Relaxed structures from a DFT study of these cases:
- an O vacancy with added Cl near the interface of amorphous Al2O3 on bixbyite In2O3(001)
- an O vacancy near the interface of amorphous Al2O3 on bixbyite In2O3(001)

They can include metastable forms and reference structures, such as a clean host or a free molecule. Learned potentials proposed many of the starting structures, and made any amorphous part.

A periodic cell (Al44ClIn48O137, charge +2, net moment 1 μB), relaxed in r2SCAN:
230
Lattice="10.1571 0 0 0 10.1571 0 0 0 26.5713" pbc="T T T"
O 6.692 4.11 0.055
O 2.119 4.533 0.159
O 3.898 9.34 0.305
In 2.637 7.705 0.941
In 0.175 4.939 0.978
In 0.212 9.781 1.05
In 7.949 2.697 1.147
In 2.742 2.752 1.165
In 5.294 5.389 1.158
In 7.612 7.702 1.165
In 5.266 0.484 1.267
O 9.318 1.21 2.065
O 1.21 6.393 2.096
O 6.318 9.056 2.13
O 4.251 3.96 2.181
O 3.992 6.735 2.302
O 1.72 9.113 2.394
O 3.663 1.279 2.528
O 8.81 4.137 2.462
O 6.753 6.272 2.489
O 9.082 8.627 2.457
O 6.522 1.7 2.572
O 1.399 3.602 2.583
In 7.835 0.094 3.313
In 2.675 5.196 3.278
In 0.488 7.714 3.623
In 4.932 2.618 3.726
In 10.008 2.668 3.65
In 5.51 7.699 3.654
In 2.663 0.113 3.97
In 7.798 5.19 4.019
O 4.005 8.683 4.75
O 8.75 1.254 4.84
O 1.356 1.68 4.79
O 6.462 3.618 4.79
O 1.728 6.313 4.84
O 9.111 6.777 4.766
O 6.791 9.159 4.827
O 3.664 4.082 4.851
O 9.215 4.002 5.237
O 6.333 6.395 5.221
O 1.241 9.085 5.184
O 4.106 1.293 5.262
In 0.139 0.477 6.183
In 2.689 2.679 6.18
In 7.79 2.667 6.217
In 5.24 4.813 6.174
In 0.154 5.557 6.198
In 2.641 7.754 6.18
In 7.79 7.761 6.162
In 5.24 9.937 6.191
O 4.056 6.334 7.067
O 6.347 1.324 7.197
O 1.268 4.016 7.177
O 9.192 9.108 7.167
O 1.704 1.269 7.522
O 6.806 4.106 7.541
O 8.741 6.345 7.531
O 9.12 1.71 7.631
O 4.029 3.613 7.643
O 1.34 6.792 7.626
O 6.442 8.709 7.574
O 3.662 9.128 7.571
In 7.762 0.156 8.414
In 2.668 5.186 8.397
In 4.965 7.543 8.506
In 0.493 2.696 8.74
In 9.957 7.775 8.74
In 5.59 2.703 8.77
In 2.638 0.194 9.022
In 7.788 5.242 9.078
O 9.137 3.683 9.849
O 6.443 6.804 9.813
O 4.035 1.702 9.944
O 3.634 6.351 9.898
O 1.381 8.746 9.869
O 8.758 9.222 9.933
O 6.851 1.34 9.972
O 1.714 4.114 9.979
O 1.272 1.351 10.319
O 6.376 4.073 10.306
O 9.216 6.453 10.326
Cl 4.368 9.041 10.451
In 2.686 2.691 11.348
In 7.859 2.771 11.296
In 0.138 4.872 11.299
In 5.253 5.614 11.287
In 2.494 7.622 11.313
In 7.74 7.834 11.287
In 0.15 10.004 11.323
In 5.352 0.846 11.497
O 4.144 4.046 12.191
O 6.371 9.282 12.264
O 9.241 1.402 12.388
O 1.168 6.385 12.408
O 6.787 6.434 12.606
O 8.78 4.175 12.665
O 3.994 6.871 12.668
O 9.137 8.77 12.656
O 1.71 9.165 12.654
O 6.545 2 12.754
O 1.377 3.648 12.758
O 3.671 1.369 12.879
In 2.725 5.265 13.429
In 7.77 0.161 13.486
In 4.939 2.83 13.936
In 0.406 7.752 13.875
In 5.504 7.803 13.927
In 10.009 2.777 13.965
In 7.873 5.356 14.177
In 2.553 0.098 14.279
O 3.864 4.35 14.867
O 8.915 7.012 14.925
O 6.976 9.003 14.897
O 4.162 9.109 14.999
O 1.084 1.459 15.11
O 6.726 3.642 15.115
O 8.699 1.18 15.226
O 5.814 1.311 15.206
O 6.109 6.209 15.265
O 2.098 6.345 15.254
O 9.361 4.21 15.382
O 1.115 8.968 15.46
Al 7.267 2.066 15.803
Al 7.98 8.113 15.968
Al 4.774 0.222 16.079
Al 10.147 0.219 16.131
O 3.353 1.244 16.309
Al 6.019 4.8 16.279
Al 3.083 5.008 16.331
O 1.633 3.944 16.463
Al 1.711 7.377 16.692
Al 1.915 2.153 16.778
Al 0.071 4.823 16.781
O 9.123 9.098 16.934
O 4.638 4.147 17.177
O 0.171 6.553 17.269
O 7.474 4.919 17.395
O 7.032 7.654 17.372
O 5.629 9.999 17.539
O 0.609 1.143 17.563
O 7.328 2.129 17.565
O 3.018 6.28 17.613
O 1.431 8.598 18.008
Al 8.014 3.53 18.445
O 9.785 4 18.396
Al 7.459 6.34 18.416
Al 9.836 8.146 18.356
O 2.417 2.841 18.539
Al 5.856 8.449 18.5
Al 4.142 3.252 18.605
Al 6.527 0.89 18.71
O 4.172 8.234 18.976
Al 0.718 0.735 19.298
Al 3.769 6.434 19.318
O 5.944 6.53 19.264
Al 2.563 8.779 19.321
O 5.003 1.859 19.389
Al 1.082 3.603 19.489
O 8.767 6.974 19.455
O 6.821 9.45 19.585
O 9.726 9.536 19.637
O 6.899 3.97 19.724
O 4.183 4.606 19.723
O 2.417 0.308 19.784
O 7.701 1.488 20.03
O 2.166 7.267 20.133
O 0.263 2.197 20.234
Al 5.873 5.308 20.62
O 1.798 4.725 20.662
Al 8.214 9.886 20.66
Al 3.916 1.025 20.765
Al 6.478 2.587 20.905
O 4.357 6.358 21.214
Al 8.468 6.821 21.255
O 3.073 2.434 21.541
Al 3.596 4.23 21.499
Al 1.507 6.318 21.456
O 5.539 1.212 21.716
Al 9.283 2.305 21.652
O 5.411 3.938 21.791
O 7.185 5.762 21.767
O 7.869 8.42 21.799
O 3.704 9.491 21.761
O 9.954 6.151 21.972
O 9.119 0.567 22.051
O 7.762 3.026 22.077
Al 3.956 7.743 22.192
O 0.186 3.387 22.634
O 2.321 7.299 22.752
Al 1.882 2.795 22.926
O 1.453 0.921 22.967
Al 6.83 4.223 23.085
O 2.808 4.461 23.091
Al 2.903 10.131 23.19
Al 6.963 8.329 23.341
Al 10.118 0.043 23.404
Al 9.874 4.969 23.395
Al 5.701 1.161 23.452
O 5.215 7.83 23.489
O 0.052 8.528 23.941
O 6.89 10.03 23.997
O 4.094 0.866 24.126
O 6.168 2.703 24.127
O 8.312 4.699 24.137
O 5.906 5.339 24.255
O 0.849 5.803 24.509
O 7.859 7.321 24.454
Al 1.706 7.599 24.481
O 2.514 9.232 24.608
O 1.742 2.978 24.703
O 9.48 1.018 24.805
Al 2.463 4.766 24.946
Al 4.903 6.671 24.87
O 3.174 6.672 25.276
Al 7.895 0.381 25.387
Al 7.42 5.689 25.367
Al 9.383 7.751 25.385
Al 0.497 2.152 25.594
O 4.288 4.389 25.601
Al 3.231 0.359 25.734
Al 5.517 3.012 25.72
O 6.018 6.798 26.307
O 0.867 7.997 26.282
O 8.562 9.154 26.316
O 6.868 1.341 26.418
O 1.608 1.048 26.547
O 4.265 1.871 26.464
O 9.662 3.2 26.547
O 8.789 6.313 26.536

A periodic cell (Al44ClIn48O137, charge +3), relaxed in r2SCAN:
230
Lattice="10.1571 0 0 0 10.1571 0 0 0 26.5713" pbc="T T T"
O 9.716 3.248 0.012
O 2.796 4.408 0.029
O 6.619 4.038 0.134
O 3.907 9.301 0.295
In 2.651 7.701 0.937
In 0.209 9.762 1.046
In 10.138 4.98 1.066
In 7.935 2.654 1.164
In 5.321 5.363 1.216
In 7.584 7.704 1.157
In 5.283 0.427 1.283
In 2.771 2.587 1.26
O 1.232 6.328 2
O 9.329 1.2 2.054
O 4.265 3.898 2.232
O 6.318 9.026 2.158
O 3.99 6.703 2.304
O 1.369 3.621 2.427
O 9.089 8.601 2.444
O 1.721 9.076 2.389
O 8.763 4.111 2.489
O 6.774 6.264 2.511
O 3.698 1.19 2.57
O 6.534 1.654 2.588
In 7.851 0.061 3.339
In 2.703 5.151 3.274
In 10.018 2.651 3.646
In 0.495 7.685 3.611
In 5.519 7.673 3.688
In 4.96 2.574 3.771
In 2.669 0.064 4.01
In 7.785 5.179 4.069
O 8.771 1.242 4.836
O 1.378 1.682 4.751
O 6.472 3.597 4.812
O 1.727 6.293 4.788
O 9.12 6.761 4.761
O 4.009 8.65 4.759
O 6.798 9.136 4.84
O 3.66 4.053 4.863
O 9.236 3.982 5.224
O 6.336 6.374 5.244
O 1.237 9.062 5.18
O 4.107 1.263 5.282
In 0.146 0.463 6.19
In 2.695 2.66 6.2
In 7.805 2.652 6.238
In 5.24 4.789 6.201
In 0.161 5.54 6.204
In 2.644 7.728 6.186
In 7.802 7.748 6.185
In 5.247 9.917 6.221
O 4.055 6.317 7.066
O 6.358 1.311 7.2
O 1.274 4 7.176
O 9.2 9.095 7.168
O 1.708 1.248 7.51
O 6.818 4.093 7.545
O 8.751 6.325 7.526
O 9.133 1.694 7.631
O 1.341 6.774 7.608
O 6.447 8.693 7.584
O 3.661 9.111 7.567
O 4.037 3.597 7.651
In 7.767 0.145 8.43
In 2.672 5.171 8.409
In 4.966 7.525 8.516
In 9.966 7.764 8.748
In 0.497 2.685 8.751
In 5.598 2.691 8.788
In 2.644 0.184 9.027
In 7.793 5.234 9.089
O 9.14 3.674 9.849
O 6.451 6.795 9.813
O 4.037 1.693 9.944
O 3.638 6.344 9.895
O 1.391 8.736 9.861
O 8.768 9.211 9.933
O 6.857 1.332 9.976
O 1.715 4.103 9.978
O 1.278 1.342 10.312
O 6.379 4.066 10.308
O 9.222 6.446 10.321
Cl 4.38 9.037 10.445
In 7.864 2.768 11.303
In 0.142 4.868 11.304
In 5.261 5.61 11.296
In 2.502 7.625 11.317
In 7.745 7.832 11.294
In 0.155 10.001 11.329
In 2.69 2.684 11.354
In 5.353 0.841 11.508
O 4.146 4.045 12.189
O 6.376 9.28 12.264
O 9.247 1.402 12.386
O 1.171 6.387 12.401
O 6.793 6.434 12.606
O 1.716 9.167 12.65
O 8.783 4.177 12.665
O 4.001 6.874 12.665
O 9.142 8.769 12.657
O 6.548 2 12.755
O 1.381 3.648 12.756
O 3.675 1.371 12.88
In 2.726 5.268 13.424
In 7.776 0.166 13.487
In 4.943 2.839 13.937
In 0.412 7.75 13.877
In 5.504 7.814 13.928
In 10.01 2.783 13.967
In 7.88 5.365 14.178
In 2.554 0.103 14.277
O 3.88 4.375 14.862
O 8.917 7.021 14.928
O 6.975 9.018 14.897
O 4.165 9.122 15.004
O 1.089 1.468 15.105
O 6.732 3.656 15.114
O 8.703 1.193 15.225
O 5.82 1.329 15.209
O 2.087 6.357 15.243
O 6.118 6.23 15.264
O 9.366 4.222 15.382
O 1.117 8.976 15.455
Al 7.274 2.081 15.807
Al 7.977 8.124 15.964
Al 4.777 0.242 16.077
Al 10.147 0.23 16.125
O 3.357 1.265 16.311
Al 6.013 4.816 16.267
Al 3.087 5.029 16.323
O 1.641 3.961 16.463
Al 1.716 7.402 16.678
Al 1.914 2.166 16.769
Al 0.08 4.844 16.773
O 9.123 9.109 16.929
O 4.638 4.161 17.169
O 0.181 6.572 17.27
O 7.462 4.942 17.393
O 7.022 7.681 17.372
O 5.634 10.039 17.542
O 0.606 1.159 17.555
O 7.341 2.149 17.575
O 3.035 6.312 17.595
O 1.431 8.623 17.997
Al 9.839 8.156 18.344
Al 8.015 3.566 18.437
O 9.785 4.024 18.39
Al 7.443 6.363 18.409
O 2.414 2.849 18.538
Al 5.857 8.491 18.488
Al 4.138 3.263 18.587
Al 6.538 0.921 18.714
O 4.18 8.267 18.976
Al 0.716 0.748 19.285
Al 3.798 6.458 19.293
O 5.927 6.541 19.26
Al 2.565 8.798 19.304
O 5.012 1.887 19.396
O 8.756 6.987 19.449
Al 1.073 3.61 19.474
O 6.826 9.481 19.582
O 9.728 9.546 19.634
O 6.913 3.987 19.738
O 4.18 4.618 19.705
O 2.415 0.324 19.776
O 7.713 1.514 20.066
O 2.171 7.287 20.116
O 0.252 2.206 20.223
Al 5.87 5.323 20.62
Al 3.901 1.04 20.75
O 1.786 4.736 20.652
Al 8.221 9.895 20.654
Al 6.454 2.608 20.913
O 4.347 6.367 21.209
Al 8.455 6.833 21.242
Al 1.485 6.338 21.414
O 3.049 2.443 21.532
Al 3.579 4.243 21.453
Al 9.22 2.313 21.605
O 5.511 1.229 21.719
O 5.387 3.957 21.788
O 7.175 5.781 21.772
O 7.865 8.435 21.791
O 3.683 9.503 21.758
O 9.943 6.168 21.972
O 9.117 0.579 22.053
O 7.712 3.022 22.127
Al 3.933 7.754 22.174
O 0.151 3.393 22.598
O 2.293 7.298 22.735
Al 1.843 2.802 22.893
O 1.449 0.95 23.012
Al 6.779 4.255 23.107
O 2.806 4.465 23.052
Al 2.901 10.15 23.183
Al 6.941 8.36 23.315
Al 10.106 0.074 23.405
Al 5.683 1.192 23.448
Al 9.839 4.965 23.367
O 5.197 7.86 23.479
O 0.051 8.556 23.944
O 6.879 10.059 23.987
O 4.083 0.874 24.136
O 8.3 4.716 24.147
O 6.082 2.736 24.168
O 5.898 5.357 24.282
O 7.851 7.377 24.448
O 0.825 5.788 24.522
Al 1.692 7.625 24.455
O 2.523 9.227 24.596
O 1.683 3.067 24.69
O 9.47 1.043 24.825
Al 2.416 4.83 24.779
Al 4.905 6.689 24.85
O 3.157 6.64 25.207
Al 7.39 5.767 25.291
Al 7.885 0.384 25.377
Al 9.375 7.786 25.378
Al 0.499 2.172 25.592
Al 3.248 0.328 25.724
Al 5.499 2.941 25.796
O 4.107 4.383 25.826
O 6 6.797 26.324
O 0.867 7.998 26.272
O 8.556 9.169 26.322
O 6.856 1.331 26.417
O 1.618 1.056 26.536
O 4.263 1.797 26.497
O 8.755 6.329 26.523

A periodic cell (Al44ClIn48O137, net moment 1 μB), relaxed in r2SCAN:
230
Lattice="10.1571 0 0 0 10.1571 0 0 0 26.5713" pbc="T T T"
O 6.5 4.045 0.093
O 1.957 4.515 0.24
O 3.878 9.468 0.321
In 2.676 7.764 0.927
In 0.208 9.829 1.042
In 7.872 2.694 1.091
In 0.082 4.958 1.055
In 7.593 7.751 1.125
In 5.289 0.563 1.221
In 2.699 2.787 1.21
In 5.341 5.432 1.24
O 9.307 1.237 2.066
O 1.198 6.434 2.107
O 6.297 9.088 2.115
O 4.199 4.025 2.2
O 3.999 6.789 2.318
O 9.067 8.657 2.442
O 1.716 9.16 2.382
O 3.655 1.327 2.517
O 8.734 4.131 2.454
O 6.785 6.334 2.508
O 6.5 1.736 2.59
O 1.362 3.632 2.652
In 7.816 0.116 3.294
In 2.649 5.241 3.285
In 9.965 2.67 3.65
In 0.471 7.751 3.611
In 4.909 2.654 3.724
In 5.507 7.749 3.658
In 2.655 0.142 3.959
In 7.784 5.212 4.034
O 8.723 1.263 4.845
O 1.334 1.688 4.79
O 6.442 3.644 4.796
O 9.102 6.798 4.766
O 3.99 8.716 4.756
O 6.781 9.188 4.829
O 3.644 4.11 4.862
O 1.71 6.341 4.852
O 9.195 4.017 5.237
O 6.315 6.421 5.226
O 1.226 9.103 5.177
O 4.093 1.319 5.259
In 0.123 0.487 6.177
In 2.668 2.697 6.172
In 7.769 2.68 6.216
In 5.221 4.833 6.176
In 0.143 5.573 6.192
In 2.625 7.777 6.18
In 7.779 7.779 6.159
In 5.223 9.96 6.191
O 4.035 6.348 7.067
O 6.329 1.338 7.206
O 1.246 4.027 7.178
O 9.183 9.117 7.171
O 1.69 1.28 7.522
O 6.787 4.116 7.545
O 8.728 6.354 7.531
O 9.101 1.719 7.631
O 1.33 6.804 7.633
O 6.433 8.725 7.577
O 3.655 9.138 7.579
O 4.009 3.622 7.651
In 7.753 0.163 8.412
In 2.651 5.194 8.393
In 4.962 7.546 8.497
In 0.481 2.699 8.733
In 9.945 7.78 8.737
In 5.57 2.707 8.768
In 2.623 0.197 9.018
In 7.78 5.241 9.072
O 9.124 3.679 9.849
O 6.433 6.8 9.814
O 3.626 6.345 9.902
O 1.37 8.746 9.88
O 8.744 9.224 9.939
O 6.839 1.333 9.982
O 4.028 1.692 9.95
O 1.707 4.114 9.984
O 1.26 1.352 10.324
O 6.37 4.064 10.31
O 9.207 6.454 10.331
Cl 4.358 9.028 10.461
In 2.68 2.681 11.344
In 7.847 2.759 11.293
In 0.128 4.865 11.291
In 5.239 5.601 11.277
In 2.478 7.602 11.308
In 7.728 7.828 11.278
In 0.142 9.999 11.319
In 5.347 0.834 11.497
O 4.147 4.024 12.194
O 6.358 9.264 12.281
O 9.228 1.387 12.398
O 1.155 6.368 12.424
O 6.777 6.422 12.604
O 8.769 4.159 12.656
O 3.985 6.852 12.672
O 9.123 8.765 12.659
O 1.698 9.146 12.664
O 6.543 1.977 12.774
O 1.368 3.631 12.755
O 3.67 1.341 12.887
In 2.724 5.242 13.419
In 7.76 0.14 13.495
In 0.387 7.744 13.866
In 5.509 7.778 13.922
In 4.932 2.788 13.954
In 10.009 2.75 13.95
In 7.857 5.336 14.158
In 2.571 0.059 14.281
O 3.803 4.266 14.858
O 8.897 6.995 14.912
O 6.976 8.98 14.921
O 4.166 9.051 15.008
O 1.081 1.416 15.095
O 6.721 3.607 15.141
O 8.7 1.15 15.242
O 5.813 1.26 15.24
O 6.09 6.168 15.257
O 2.13 6.307 15.266
O 9.341 4.189 15.35
O 1.118 8.921 15.474
Al 7.263 2.027 15.813
Al 7.989 8.091 15.987
Al 4.789 0.142 16.107
Al 10.152 0.187 16.125
O 3.359 1.178 16.278
Al 6.045 4.787 16.302
Al 3.053 4.952 16.322
O 1.599 3.885 16.435
Al 1.931 2.102 16.741
Al 0.052 4.793 16.743
Al 1.685 7.326 16.693
O 9.141 9.075 16.949
O 4.643 4.124 17.145
O 0.124 6.525 17.223
O 7.486 4.898 17.419
O 7.058 7.607 17.387
O 0.643 1.095 17.55
O 7.315 2.072 17.576
O 5.58 9.897 17.604
O 2.859 6.145 17.661
O 1.473 8.526 18.045
O 9.773 3.949 18.337
Al 8.011 3.481 18.436
Al 7.599 6.334 18.436
Al 9.878 8.141 18.384
O 2.465 2.791 18.478
Al 4.185 3.211 18.573
Al 5.854 8.303 18.603
Al 6.524 0.818 18.727
O 4.146 8.007 19.008
Al 0.765 0.71 19.287
O 5.024 1.822 19.386
Al 1.105 3.593 19.369
Al 3.369 6.232 19.42
O 6.209 6.601 19.423
Al 2.603 8.726 19.382
O 8.912 6.962 19.472
O 6.825 9.412 19.616
O 9.75 9.541 19.627
O 6.931 3.915 19.731
O 4.291 4.574 19.672
O 2.466 0.283 19.774
O 7.73 1.453 20.046
O 0.311 2.196 20.178
O 1.889 4.877 20.28
O 2.1 7.325 20.309
Al 5.946 5.315 20.611
Al 8.242 9.835 20.674
Al 3.942 1.022 20.776
Al 6.494 2.568 20.92
O 4.289 6.268 21.228
Al 8.572 6.786 21.274
Al 3.694 4.25 21.435
O 3.108 2.485 21.514
Al 9.267 2.268 21.566
O 5.545 1.221 21.733
O 7.313 5.678 21.744
Al 1.661 6.169 21.653
O 5.452 3.944 21.795
O 7.903 8.372 21.806
O 3.743 9.495 21.767
O 9.172 0.54 22.023
O 10.053 6.113 22.01
O 7.764 2.95 22.107
Al 3.993 7.725 22.203
O 0.154 3.391 22.505
O 2.507 4.68 22.719
Al 1.833 2.854 22.814
O 1.494 0.971 22.924
O 2.4 7.359 22.864
Al 6.938 4.232 23.089
Al 2.934 10.153 23.193
Al 6.947 8.288 23.347
Al 0.013 0.073 23.397
Al 9.949 4.949 23.407
Al 5.737 1.182 23.478
O 5.221 7.745 23.493
O 0.104 8.565 23.938
O 6.908 10.018 23.973
O 4.113 0.916 24.111
O 6.166 2.729 24.156
O 8.427 4.659 24.174
O 6.119 5.392 24.16
O 7.949 7.358 24.43
Al 1.751 7.71 24.539
O 1.672 3.136 24.592
O 0.85 5.87 24.557
O 2.483 9.361 24.648
O 9.502 1.052 24.774
Al 4.832 6.364 24.884
Al 2.334 4.866 25.125
O 4.115 4.591 25.305
Al 7.481 5.776 25.27
Al 7.934 0.351 25.364
O 3.136 6.816 25.433
Al 9.445 7.761 25.382
Al 0.477 2.249 25.564
Al 5.275 3.276 25.566
Al 3.232 0.477 25.737
O 6.019 6.74 26.28
O 0.876 8.068 26.305
O 8.61 9.142 26.29
O 4.229 2.01 26.415
O 1.6 1.169 26.516
O 6.945 1.176 26.495
O 9.592 3.224 26.537
O 8.79 6.334 26.536

A periodic cell (Al44ClIn48O137, charge +1), relaxed in r2SCAN:
230
Lattice="10.1571 0 0 0 10.1571 0 0 0 26.5713" pbc="T T T"
O 6.492 4.027 0.115
O 1.961 4.521 0.252
O 3.875 9.467 0.333
In 2.678 7.76 0.923
In 0.078 4.961 1.044
In 0.208 9.824 1.039
In 7.873 2.689 1.092
In 7.587 7.747 1.12
In 5.289 0.562 1.222
In 2.697 2.784 1.206
In 5.333 5.426 1.232
O 9.308 1.231 2.078
O 1.193 6.427 2.116
O 6.295 9.085 2.123
O 4.195 4.025 2.21
O 3.996 6.786 2.327
O 1.712 9.155 2.394
O 3.654 1.324 2.526
O 8.737 4.127 2.462
O 6.779 6.329 2.513
O 9.062 8.651 2.45
O 6.5 1.729 2.603
O 1.367 3.621 2.663
In 7.815 0.111 3.291
In 2.644 5.235 3.28
In 9.964 2.665 3.646
In 0.47 7.748 3.609
In 4.906 2.652 3.722
In 5.506 7.744 3.652
In 2.654 0.138 3.959
In 7.782 5.208 4.029
O 1.331 1.683 4.801
O 6.439 3.641 4.801
O 9.102 6.793 4.773
O 3.993 8.71 4.764
O 6.782 9.183 4.835
O 8.721 1.258 4.851
O 3.642 4.107 4.87
O 1.711 6.335 4.858
O 9.191 4.014 5.245
O 6.314 6.417 5.233
O 1.228 9.098 5.186
O 4.091 1.314 5.267
In 0.121 0.484 6.177
In 2.667 2.693 6.172
In 7.769 2.675 6.214
In 5.22 4.828 6.175
In 0.142 5.569 6.19
In 2.626 7.77 6.179
In 7.776 7.774 6.158
In 5.224 9.953 6.188
O 4.037 6.344 7.074
O 6.33 1.331 7.205
O 1.247 4.024 7.18
O 9.181 9.114 7.172
O 1.69 1.275 7.529
O 6.786 4.11 7.546
O 8.726 6.351 7.534
O 9.102 1.714 7.634
O 1.327 6.799 7.634
O 6.429 8.72 7.579
O 3.651 9.134 7.581
O 4.01 3.619 7.653
In 7.751 0.158 8.412
In 2.65 5.19 8.394
In 4.956 7.547 8.504
In 0.482 2.694 8.736
In 9.941 7.775 8.738
In 5.571 2.703 8.768
In 2.623 0.192 9.022
In 7.778 5.237 9.074
O 9.123 3.673 9.846
O 6.43 6.796 9.811
O 4.026 1.689 9.943
O 3.622 6.345 9.899
O 1.369 8.739 9.876
O 8.744 9.218 9.935
O 6.837 1.332 9.976
O 1.704 4.107 9.978
O 1.26 1.344 10.324
O 6.368 4.063 10.305
O 9.206 6.446 10.327
Cl 4.353 9.03 10.46
In 2.681 2.676 11.346
In 7.844 2.756 11.294
In 0.126 4.857 11.294
In 5.238 5.597 11.281
In 2.482 7.605 11.314
In 7.73 7.823 11.284
In 0.143 9.992 11.325
In 5.346 0.831 11.499
O 4.142 4.022 12.184
O 6.364 9.264 12.269
O 9.223 1.382 12.388
O 1.158 6.365 12.409
O 8.765 4.156 12.65
O 6.777 6.416 12.597
O 1.36 3.626 12.743
O 3.986 6.846 12.665
O 9.13 8.756 12.653
O 1.703 9.143 12.658
O 6.537 1.979 12.765
O 3.669 1.338 12.875
In 2.719 5.237 13.419
In 7.759 0.134 13.499
In 0.394 7.734 13.872
In 5.509 7.766 13.929
In 10.006 2.743 13.954
In 4.929 2.779 13.963
In 7.854 5.326 14.162
In 2.571 0.056 14.287
O 3.792 4.253 14.848
O 8.896 6.989 14.898
O 6.981 8.965 14.913
O 4.171 9.046 14.995
O 1.079 1.412 15.084
O 6.717 3.598 15.137
O 8.7 1.148 15.23
O 5.821 1.244 15.224
O 6.087 6.152 15.248
O 9.339 4.184 15.342
O 2.127 6.308 15.254
O 1.119 8.923 15.464
Al 7.263 2.021 15.813
Al 7.995 8.082 15.987
Al 4.793 0.134 16.101
Al 10.155 0.181 16.124
O 3.36 1.173 16.251
Al 6.051 4.779 16.309
Al 3.053 4.938 16.321
O 1.595 3.878 16.421
Al 1.935 2.099 16.741
Al 0.048 4.782 16.743
Al 1.686 7.309 16.699
O 9.144 9.07 16.943
O 4.641 4.115 17.137
O 0.12 6.516 17.212
O 7.492 4.887 17.418
O 7.06 7.594 17.381
O 0.649 1.089 17.545
O 7.314 2.066 17.572
O 5.583 9.891 17.596
O 2.857 6.133 17.656
O 1.473 8.517 18.039
O 9.777 3.939 18.335
Al 8.015 3.468 18.444
Al 7.604 6.325 18.438
Al 9.877 8.14 18.386
O 2.468 2.791 18.469
Al 4.189 3.21 18.576
Al 5.858 8.296 18.601
Al 6.521 0.813 18.728
O 4.146 7.999 18.997
Al 0.767 0.709 19.287
O 5.023 1.816 19.382
Al 1.11 3.59 19.373
Al 3.377 6.231 19.418
O 6.213 6.597 19.423
Al 2.605 8.722 19.377
O 8.916 6.958 19.471
O 6.827 9.408 19.612
O 9.751 9.54 19.623
O 6.933 3.915 19.732
O 4.295 4.573 19.67
O 2.469 0.278 19.77
O 7.73 1.453 20.04
O 0.315 2.194 20.18
O 1.896 4.869 20.288
O 2.104 7.321 20.306
Al 5.948 5.315 20.615
Al 8.243 9.835 20.672
Al 3.944 1.018 20.777
Al 6.498 2.567 20.923
O 4.293 6.267 21.227
Al 8.575 6.785 21.275
Al 3.695 4.247 21.437
O 3.11 2.481 21.516
Al 9.275 2.269 21.573
O 5.548 1.22 21.733
Al 1.665 6.168 21.652
O 5.454 3.943 21.799
O 7.316 5.678 21.75
O 7.906 8.372 21.807
O 3.746 9.494 21.77
O 9.175 0.539 22.023
O 10.058 6.113 22.013
O 7.769 2.949 22.109
Al 3.997 7.724 22.204
O 0.161 3.389 22.514
O 2.515 4.677 22.731
Al 1.84 2.852 22.822
O 1.497 0.971 22.936
O 2.404 7.355 22.865
Al 6.942 4.231 23.09
Al 2.938 10.151 23.196
Al 6.949 8.288 23.345
Al 0.014 0.071 23.397
Al 9.955 4.95 23.409
Al 5.739 1.181 23.478
O 5.224 7.739 23.498
O 0.111 8.565 23.947
O 6.907 10.016 23.977
O 4.115 0.916 24.118
O 6.172 2.725 24.163
O 8.434 4.66 24.177
O 6.122 5.386 24.171
O 7.952 7.362 24.436
Al 1.756 7.707 24.536
O 1.678 3.135 24.605
O 0.852 5.873 24.567
O 2.49 9.356 24.653
O 9.502 1.046 24.781
Al 4.837 6.367 24.885
Al 2.337 4.864 25.128
O 4.12 4.593 25.327
Al 7.49 5.783 25.263
Al 7.933 0.345 25.366
O 3.14 6.818 25.441
Al 9.451 7.761 25.384
Al 0.476 2.244 25.565
Al 5.277 3.273 25.569
Al 3.233 0.472 25.739
O 6.024 6.74 26.288
O 0.877 8.071 26.319
O 8.612 9.139 26.299
O 4.229 2.006 26.424
O 1.598 1.165 26.526
O 6.95 1.164 26.509
O 9.596 3.217 26.548
O 8.792 6.332 26.541
